Relaxed surfaces of InAg3 (Pm-3m)

Miller indices refer to the conventional cell with roughly a = 4.2 Å. A slab's termination, or an adsorbate's site, needn't be the most stable one. Unless it was free, the lattice is the bulk crystal's, which may come from another functional.

A (111) slab (9 Ag and 3 In atoms), relaxed in RPBE:
12
Lattice="6.0802 0 0 3.0401 5.2656 0 0 0 19.3645" pbc="T T F"
In 6.08 3.51 6.974
Ag 1.502 0.867 7.204
Ag 4.578 0.867 7.204
Ag 3.04 3.531 7.204
In 3.04 1.755 9.682
Ag 6.08 1.755 9.682
Ag 4.56 4.388 9.682
Ag 7.6 4.388 9.682
Ag 4.578 2.643 12.161
Ag 7.582 2.643 12.161
Ag 6.08 5.245 12.161
In 0 0 12.391

A (111) slab with H added as an adsorbate (9 Ag, 1 H and 3 In atoms), relaxed in RPBE with the first 8 atoms held:
13
Lattice="6.0802 0 0 3.0401 5.2656 0 0 0 19.3645" pbc="T T F"
In 6.08 3.51 5.724
Ag 1.502 0.867 5.954
Ag 4.578 0.867 5.954
Ag 3.04 3.531 5.954
In 3.04 1.755 8.432
Ag 6.08 1.755 8.432
Ag 4.56 4.388 8.432
Ag 7.6 4.388 8.432
Ag 4.611 2.662 11.092
Ag 7.549 2.662 11.092
Ag 6.08 5.207 11.092
In 0 0 11.192
H 3.04 1.755 11.725

A (111) slab with H added as an adsorbate (9 Ag, 1 H and 3 In atoms), relaxed in RPBE with the first 8 atoms held:
13
Lattice="6.0802 0 0 3.0401 5.2656 0 0 0 19.3645" pbc="T T F"
In 6.08 3.51 5.724
Ag 1.502 0.867 5.954
Ag 4.578 0.867 5.954
Ag 3.04 3.531 5.954
In 3.04 1.755 8.432
Ag 6.08 1.755 8.432
Ag 4.56 4.388 8.432
Ag 7.6 4.388 8.432
Ag 3.04 0.047 11.065
Ag 1.561 2.609 11.065
Ag 4.52 2.609 11.065
In 0 0 11.22
H 6.08 3.51 11.674

A (111) slab with H added as an adsorbate (9 Ag, 1 H and 3 In atoms), relaxed in RPBE with the first 8 atoms held:
13
Lattice="6.0802 0 0 3.0401 5.2656 0 0 0 19.3645" pbc="T T F"
In 6.08 3.51 5.724
Ag 1.502 0.867 5.954
Ag 4.578 0.867 5.954
Ag 3.04 3.531 5.954
In 3.04 1.755 8.432
Ag 6.08 1.755 8.432
Ag 4.56 4.388 8.432
Ag 7.6 4.388 8.432
Ag 4.622 2.669 10.887
Ag 7.6 2.681 11.03
Ag 6.122 5.241 11.03
In 9.078 5.241 11.217
H 1.778 1.026 11.906

A (111) slab with H added as an adsorbate (9 Ag, 1 H and 3 In atoms), relaxed in RPBE with the first 8 atoms held:
13
Lattice="6.0802 0 0 3.0401 5.2656 0 0 0 19.3645" pbc="T T F"
In 6.08 3.51 5.724
Ag 1.502 0.867 5.954
Ag 4.578 0.867 5.954
Ag 3.04 3.531 5.954
In 3.04 1.755 8.432
Ag 6.08 1.755 8.432
Ag 4.56 4.388 8.432
Ag 7.6 4.388 8.432
Ag 4.576 2.642 10.851
Ag 7.584 2.642 10.851
Ag 6.08 5.247 10.851
In 0 0 11.204
H 0 0 12.982
